Relaxed surfaces of Fe4AlGe (P3m1)

Miller indices refer to the conventional cell with roughly a = 4.1 Å, c = 5.0 Å. A slab's termination, or an adsorbate's site, needn't be the most stable one. Unless it was free, the lattice is the bulk crystal's, which may come from another functional.

A (21-33) slab (10 Al, 40 Fe and 10 Ge atoms, net moment 101.5 μB), relaxed in r2SCAN with the first 24 atoms held:
60
Lattice="6.518 0 0 -1.2858 10.7554 0 0 0 24.2947" pbc="T T F"
Fe 3.401 8.978 10.221
Fe 2.685 4.217 10.349
Fe 0.616 10.204 10.424
Ge 0.175 5.475 10.772
Fe 5.931 0.709 10.864
Al 3.843 6.693 10.924
Fe 3.401 1.965 11.271
Fe 1.399 7.96 11.399
Fe 0.616 3.191 11.474
Ge 5.407 9.218 11.822
Fe 4.645 4.451 11.914
Al 2.557 10.436 11.974
Fe 2.115 5.707 12.321
Fe 1.399 0.947 12.45
Fe -0.67 6.933 12.524
Ge 5.407 2.205 12.872
Al 2.557 3.423 13.024
Fe 3.359 8.194 12.964
Fe 0.829 9.45 13.371
Fe 0.114 4.689 13.5
Fe 4.562 10.675 13.574
Ge 4.121 5.947 13.922
Fe 3.359 1.181 14.014
Al 1.272 7.165 14.074
Fe 4.372 1.155 6.809
Ge 2.91 9.545 7.321
Fe 5.178 3.771 7.379
Ge 2.705 4.986 7.626
Fe 2.174 0.328 7.819
Al -0.018 6.274 7.892
Fe 6.162 1.567 8.255
Fe 3.246 2.681 8.27
Fe 3.894 7.453 8.355
Al 5.218 9.829 8.541
Fe 1.13 8.648 8.648
Fe 0.706 3.951 8.693
Fe 4.659 5.275 9.134
Fe 4.007 0.491 9.402
Fe 1.955 6.504 9.386
Ge 1.522 1.796 9.757
Al 5.123 3.011 9.923
Fe -0.661 7.716 9.885
Fe 0.847 2.485 14.533
Fe 5.35 8.419 14.516
Fe 4.551 3.67 14.602
Ge 2.897 9.62 14.925
Al 1.224 0.096 15.065
Fe 1.965 4.844 15.097
Fe 5.346 1.428 15.505
Fe -0.501 6.081 15.468
Fe 3.4 7.456 15.829
Fe 0.867 8.802 16.068
Ge 3.052 2.785 16.293
Al -0.213 3.823 16.387
Fe 3.994 5.217 16.45
Fe 3.264 0.364 16.589
Fe 4.677 10.055 16.615
Fe 0.939 1.611 16.881
Ge 1.468 6.55 16.912
Al 5.429 7.7 17.181

A (30-32) slab (10 Al, 40 Fe and 10 Ge atoms, net moment 101.5 μB), relaxed in r2SCAN with the first 24 atoms held:
60
Lattice="4.0941 0 0 0 16.7865 0 0 0 24.4637" pbc="T T F"
Ge 2.047 7.297 10.301
Fe 0 15.652 10.284
Al 0 4.976 10.524
Fe 2.047 13.406 10.541
Fe 2.047 3.128 10.966
Fe 0 11.506 10.959
Ge 0 1.202 11.373
Fe 2.047 9.557 11.355
Fe 0 7.311 11.612
Al 2.047 15.668 11.595
Fe 2.047 5.411 12.03
Fe 0 13.82 12.038
Fe 0 3.463 12.426
Ge 2.047 11.894 12.444
Fe 2.047 1.216 12.683
Al 0 9.573 12.666
Fe 2.047 7.725 13.109
Fe 0 16.103 13.102
Ge 0 5.799 13.515
Fe 2.047 14.154 13.497
Al 2.047 3.478 13.737
Fe 0 11.908 13.755
Fe 0 1.63 14.18
Fe 2.047 10.008 14.173
Fe 2.047 16.051 6.762
Ge 0 8.829 7.106
Fe 0 14.696 7.304
Al 2.047 6.672 7.462
Fe 2.047 13.086 7.697
Fe 0 4.662 7.92
Fe 0 11.192 7.979
Ge 2.047 2.648 8.057
Al 0 0.286 8.175
Fe 2.047 8.987 8.35
Fe 0 6.941 8.883
Fe 2.047 15.272 8.959
Fe 2.047 4.917 9.164
Ge 0 13.332 9.261
Fe 0 2.707 9.41
Al 2.047 11.122 9.45
Fe 2.047 0.821 9.864
Fe 0 9.283 9.863
Fe 0 7.954 14.565
Ge 2.047 16.442 14.551
Al 0 14.175 14.849
Fe 2.047 5.931 14.893
Fe 2.047 12.298 15.074
Fe 0 3.903 15.209
Fe 0 10.131 15.541
Fe 2.047 1.866 15.671
Fe 0 16.497 15.939
Al 2.047 8.234 15.994
Fe 0 6.162 16.154
Fe 2.047 14.446 16.311
Ge 2.047 4.188 16.581
Fe 2.047 10.681 16.797
Ge 0 12.334 16.769
Al 0 1.964 16.949
Fe 2.047 16.785 17.181
Fe 0 14.805 17.545

A (02-23) slab (9 Al, 36 Fe and 9 Ge atoms, net moment 90.5 μB), relaxed in r2SCAN with the first 21 atoms held:
54
Lattice="4.0941 0 0 -2.0471 14.698 0 0 0 25.0012" pbc="T T F"
Fe 0 9.669 10.504
Fe 2.047 11.22 10.591
Fe 0 12.71 10.74
Al 2.047 13.957 11.145
Fe 2.047 0.826 11.215
Ge 0 2.357 11.322
Fe 2.047 3.603 11.727
Fe 0 5.154 11.814
Fe 2.047 6.644 11.964
Al 0 7.891 12.368
Fe 2.047 9.458 12.438
Ge 0 10.989 12.545
Fe 2.047 12.235 12.951
Fe 0 13.786 13.037
Fe 0 0.578 13.187
Al 2.047 1.825 13.592
Fe 0 3.392 13.662
Ge 2.047 4.923 13.769
Fe 0 6.169 14.174
Fe 2.047 7.72 14.261
Fe 0 9.21 14.411
Al 0 3.144 6.94
Fe 2.047 1.854 7.403
Ge 0 5.914 7.418
Fe 2.047 4.407 7.641
Fe 2.047 7.032 8.154
Fe 0 8.606 8.304
Fe 2.047 10.009 8.345
Al 0 11.389 8.556
Ge 0 14.416 8.721
Fe 2.047 12.914 8.836
Fe 0 1.178 8.908
Fe 0 3.994 9.38
Fe 2.047 2.624 9.554
Al 2.047 5.28 9.979
Fe 0 6.83 9.95
Ge 2.047 8.388 10.185
Al 2.047 10.475 14.738
Ge 2.047 13.664 14.914
Fe 0 12.087 14.95
Fe 0 1.642 15.338
Fe 2.047 0.251 15.631
Fe 2.047 3.067 15.692
Fe 2.047 6.028 16.042
Al 0 4.468 16.3
Ge 0 7.478 16.402
Fe 2.047 8.81 16.572
Fe 0 10.304 16.574
Fe 2.047 11.952 16.674
Fe 2.047 14.481 17.278
Fe 0 2.304 17.583
Al 0 12.952 17.604
Fe 2.047 3.838 17.836
Ge 2.047 1.098 18.086

A (01-13) slab (7 Al, 28 Fe and 7 Ge atoms, net moment 70.3 μB), relaxed in r2SCAN with the first 16 atoms held:
42
Lattice="4.0941 0 0 -2.0471 11.7841 0 0 0 24.447" pbc="T T F"
Fe 0 4.677 10.548
Al 2.047 5.988 10.543
Fe 2.047 3.214 10.869
Ge 2.047 0.403 11.273
Fe 0 1.714 11.27
Fe 2.047 10.699 11.648
Fe 2.047 7.877 12.074
Al 0 9.189 12.069
Fe 0 6.415 12.395
Ge 0 3.603 12.799
Fe 2.047 4.914 12.796
Fe 2.047 2.115 13.174
Al 0 0.605 13.595
Fe 0 11.078 13.6
Fe 2.047 9.615 13.921
Fe 0 8.115 14.322
Fe 0 0.922 7.286
Al 0 11.239 7.282
Fe 2.047 9.933 7.615
Fe 0 8.59 7.97
Ge 0 5.758 8.061
Fe 2.047 7.097 8.302
Fe 2.047 4.388 8.615
Fe 2.047 1.469 8.842
Al 0 2.844 8.934
Fe 2.047 11.743 9.422
Fe 0 10.33 9.708
Ge 2.047 8.983 9.864
Fe 0 7.453 10.097
Ge 2.047 6.859 14.203
Fe 0 5.365 14.694
Fe 0 2.467 15.112
Al 2.047 3.771 15.05
Fe 2.047 1.022 15.475
Fe 2.047 11.279 15.894
Ge 0 9.994 16.015
Fe 2.047 8.42 16.209
Fe 2.047 5.809 16.384
Fe 0 4.227 16.799
Al 0 7.038 16.918
Fe 2.047 2.87 17.346
Ge 0 1.484 17.374

A (02-23) slab (9 Al, 36 Fe and 9 Ge atoms, net moment 89.6 μB), relaxed in r2SCAN with the first 21 atoms held:
54
Lattice="4.0941 0 0 -2.0471 14.698 0 0 0 24.7467" pbc="T T F"
Fe 0 12.71 10.336
Al 2.047 13.957 10.74
Fe 2.047 0.826 10.81
Ge 0 2.357 10.918
Fe 2.047 3.603 11.323
Fe 0 5.154 11.41
Fe 2.047 6.644 11.559
Al 0 7.891 11.964
Fe 2.047 9.458 12.034
Ge 0 10.989 12.141
Fe 2.047 12.235 12.546
Fe 0 13.786 12.633
Fe 0 0.578 12.783
Al 2.047 1.825 13.187
Fe 0 3.392 13.257
Ge 2.047 4.923 13.364
Fe 0 6.169 13.77
Fe 2.047 7.72 13.856
Fe 0 9.21 14.006
Al 2.047 10.457 14.411
Fe 0 12.024 14.481
Al 0 2.649 7.108
Ge 0 5.928 7.122
Fe 2.047 4.476 7.263
Fe 2.047 7.062 7.815
Fe 0 8.644 7.913
Fe 2.047 10.103 7.95
Al 0 11.446 8.122
Ge 0 14.501 8.315
Fe 2.047 12.968 8.433
Fe 0 0.939 8.865
Fe 2.047 2.534 8.967
Fe 0 4.035 9.068
Al 2.047 5.281 9.591
Fe 0 6.872 9.584
Ge 2.047 8.451 9.783
Fe 0 9.74 10.082
Fe 2.047 11.223 10.219
Ge 2.047 13.629 14.503
Fe 0 1.634 14.998
Fe 2.047 0.148 15.155
Fe 2.047 2.947 15.304
Al 0 4.291 15.53
Fe 2.047 5.996 15.901
Ge 0 7.571 15.936
Fe 0 10.329 16.191
Fe 2.047 8.851 16.254
Fe 2.047 11.981 16.29
Fe 2.047 14.517 16.868
Al 0 12.976 17.179
Fe 0 2.529 17.299
Fe 2.047 3.993 17.397
Ge 2.047 1.238 17.501
Fe 0 5.574 17.513

A (20-21) slab (7 Al, 28 Fe and 7 Ge atoms, net moment 70.2 μB), relaxed in r2SCAN with the first 16 atoms held:
42
Lattice="4.0941 0 0 2.0471 10.7453 0 0 0 25.6197" pbc="T T F"
Al 4.094 5.443 10.635
Fe 2.047 10.084 11.005
Fe 2.047 3.648 11.259
Fe 4.094 7.874 11.485
Ge 4.094 1.772 11.856
Fe 2.047 6.025 12.091
Al 4.094 10.23 12.308
Fe 4.094 4.126 12.679
Fe 2.047 8.435 12.933
Fe 2.047 1.917 13.158
Ge 4.094 6.559 13.529
Fe 4.094 0.068 13.764
Al 2.047 4.273 13.982
Fe 4.094 8.914 14.352
Fe 4.094 2.478 14.606
Fe 2.047 6.705 14.832
Ge 2.047 4.112 6.647
Fe 4.094 2.678 7.096
Al 2.047 6.597 7.329
Fe 4.094 4.907 8.008
Fe 2.047 8.948 8.267
Fe 2.047 2.581 8.57
Fe 4.094 7.372 8.71
Al 4.094 0.716 8.835
Fe 2.047 5.057 9.286
Fe 4.094 9.67 9.665
Fe 4.094 3.116 9.779
Ge 2.047 7.529 10.222
Fe 2.047 1.235 10.55
Ge 2.047 0.5 15.21
Fe 4.094 4.85 15.457
Al 2.047 9.111 15.691
Fe 2.047 2.854 16.06
Fe 4.094 7.271 16.109
Fe 4.094 0.829 16.507
Ge 2.047 5.19 17.005
Fe 4.094 9.39 17.277
Al 4.094 3.099 17.405
Fe 2.047 7.617 17.723
Fe 2.047 1.093 17.762
Fe 4.094 6.02 18.049
Ge 2.047 10.09 18.428

A (12-33) slab (10 Al, 40 Fe and 10 Ge atoms, net moment 101.9 μB), relaxed in r2SCAN with the first 22 atoms held:
60
Lattice="6.518 0 0 1.2858 10.7554 0 0 0 24.6397" pbc="T T F"
Fe 4.556 0.235 10.479
Al 3.754 2.668 10.769
Fe 3.312 5.059 10.772
Fe 2.596 7.482 10.993
Ge 6.604 1.548 11.271
Fe 1.813 9.913 11.269
Fe 5.842 3.977 11.529
Al 5.04 6.41 11.819
Fe 4.598 8.801 11.822
Fe 2.596 0.469 12.043
Fe 1.813 2.9 12.319
Ge 1.371 5.291 12.321
Fe 7.128 7.719 12.579
Fe 4.598 1.788 12.872
Al 6.326 10.153 12.869
Fe 3.882 4.211 13.093
Fe 3.098 6.643 13.369
Ge 2.657 9.033 13.371
Fe 0.61 0.706 13.629
Al 6.326 3.14 13.919
Fe 5.884 5.53 13.922
Fe 5.168 7.954 14.144
Ge 3.979 8.331 7.288
Fe 2.283 0.053 7.574
Al 0.947 2.149 7.571
Ge 4.359 1.244 8.046
Fe 0.681 4.558 7.989
Fe 6.451 7.112 7.968
Fe 3.077 3.443 8.345
Fe 5.817 9.559 8.329
Ge 4.898 5.129 8.432
Al 2.484 6.123 8.492
Fe 1.875 8.539 8.535
Fe 0.027 0.14 8.972
Fe 5.732 2.927 9.192
Fe 4.566 7.327 9.525
Fe 2.048 1.328 9.686
Al 3.696 9.669 9.771
Fe 1.392 3.664 10.096
Fe 6.891 5.915 10.08
Ge 6.665 8.456 10.3
Ge 2.786 1.971 14.273
Fe 4.409 10.318 14.493
Fe 1.94 4.481 14.715
Al 1.087 6.939 14.902
Fe 7.173 9.336 14.98
Fe 5.181 0.94 15.193
Fe 4.284 3.357 15.639
Ge 3.978 5.798 15.645
Fe 1.055 2.233 15.77
Fe 3.219 8.198 15.799
Fe 6.459 4.773 16.156
Al 2.371 10.637 16.281
Fe 5.705 7.291 16.485
Fe 3.167 1.436 16.743
Ge 5.259 9.721 16.77
Fe 1.818 6.17 17.06
Fe 1.108 8.522 17.114
Fe 5.778 2.456 17.176
Al 2.106 3.719 17.346

A (01-13) slab (7 Al, 28 Fe and 7 Ge atoms, net moment 69.8 μB), relaxed in r2SCAN with the first 16 atoms held:
42
Lattice="4.0941 0 0 -2.0471 11.7841 0 0 0 24.4004" pbc="T T F"
Fe 2.047 7.877 10.126
Fe 0 6.415 10.448
Fe 2.047 4.914 10.848
Ge 0 3.603 10.852
Fe 2.047 2.115 11.226
Al 0 0.605 11.648
Fe 0 11.078 11.652
Fe 2.047 9.615 11.974
Ge 2.047 6.804 12.378
Fe 0 8.115 12.374
Fe 0 5.316 12.752
Fe 0 2.494 13.178
Al 2.047 3.805 13.174
Fe 2.047 1.031 13.5
Ge 0 10.004 13.904
Fe 2.047 11.315 13.9
Fe 2.047 1.277 7.122
Al 0 2.756 7.108
Fe 0 0.003 7.592
Ge 2.047 8.923 7.659
Fe 0 10.244 7.935
Fe 0 7.555 8.253
Al 2.047 5.992 8.413
Fe 0 4.723 8.627
Fe 2.047 3.234 8.903
Fe 0 1.736 9.336
Ge 2.047 0.411 9.422
Fe 2.047 10.642 9.692
Al 0 9.173 10.193
Fe 2.047 8.538 14.29
Al 0 6.971 14.622
Fe 2.047 5.641 14.769
Fe 0 4.272 14.931
Ge 0 1.352 15.621
Fe 2.047 2.755 15.578
Fe 0 11.593 15.812
Fe 0 8.922 16.078
Fe 2.047 7.408 16.437
Al 2.047 10.195 16.518
Fe 0 6.009 16.883
Fe 0 3.365 17.096
Ge 2.047 4.744 17.249

A (11-24) slab (10 Al, 40 Fe and 10 Ge atoms, net moment 100.6 μB), relaxed in r2SCAN with the first 22 atoms held:
60
Lattice="7.0912 0 0 0 9.6317 0 0 0 24.8837" pbc="T T F"
Fe 0 4.014 10.549
Fe 0 8.838 10.564
Al 1.182 1.731 10.751
Fe 1.182 6.568 10.786
Fe 2.364 9.323 11.346
Ge 2.364 4.529 11.382
Fe 3.546 2.273 11.627
Fe 3.546 7.098 11.642
Al 4.727 9.622 11.829
Fe 4.727 4.828 11.864
Fe 5.909 7.583 12.424
Ge 5.909 2.789 12.46
Fe 0 0.533 12.705
Fe 0 5.358 12.72
Fe 1.182 3.087 12.942
Al 1.182 7.882 12.907
Ge 2.364 1.048 13.537
Fe 2.364 5.842 13.502
Fe 3.546 3.618 13.798
Fe 3.546 8.424 13.783
Fe 4.727 1.347 14.019
Al 4.727 6.142 13.985
Ge 2.388 1.965 7.143
Al 4.253 6.906 7.334
Fe 3.499 4.387 7.506
Fe 3.608 9.366 7.52
Fe 4.723 2.305 7.616
Ge 5.982 0.261 7.841
Fe 5.694 5.081 8.3
Al 1.085 5.353 8.35
Fe 6.642 7.536 8.315
Fe 7.066 2.716 8.449
Fe 1.169 0.46 8.59
Ge 2.12 7.932 8.966
Fe 2.256 3.309 9.207
Fe 3.489 1.056 9.547
Fe 3.475 5.785 9.516
Fe 4.625 8.388 9.548
Al 4.666 3.452 9.765
Fe 5.899 1.379 10.183
Ge 5.866 6.35 10.386
Ge 5.896 8.866 14.556
Fe 5.873 4.057 14.711
Fe 0.007 6.64 14.845
Fe 7.088 1.795 14.851
Al 1.234 4.395 15.069
Fe 1.188 9.219 15.074
Ge 2.463 7.131 15.534
Fe 2.335 2.354 15.737
Fe 3.551 0.108 15.896
Fe 3.752 4.868 16.004
Al 4.717 2.489 16.334
Fe 4.793 7.507 16.399
Fe 5.962 0.391 16.73
Fe 0.081 3.058 16.911
Fe 0.241 7.904 16.903
Ge 6.113 5.481 16.987
Fe 1.509 5.684 17.171
Al 1.286 0.743 17.306
Fe 2.683 8.194 17.694
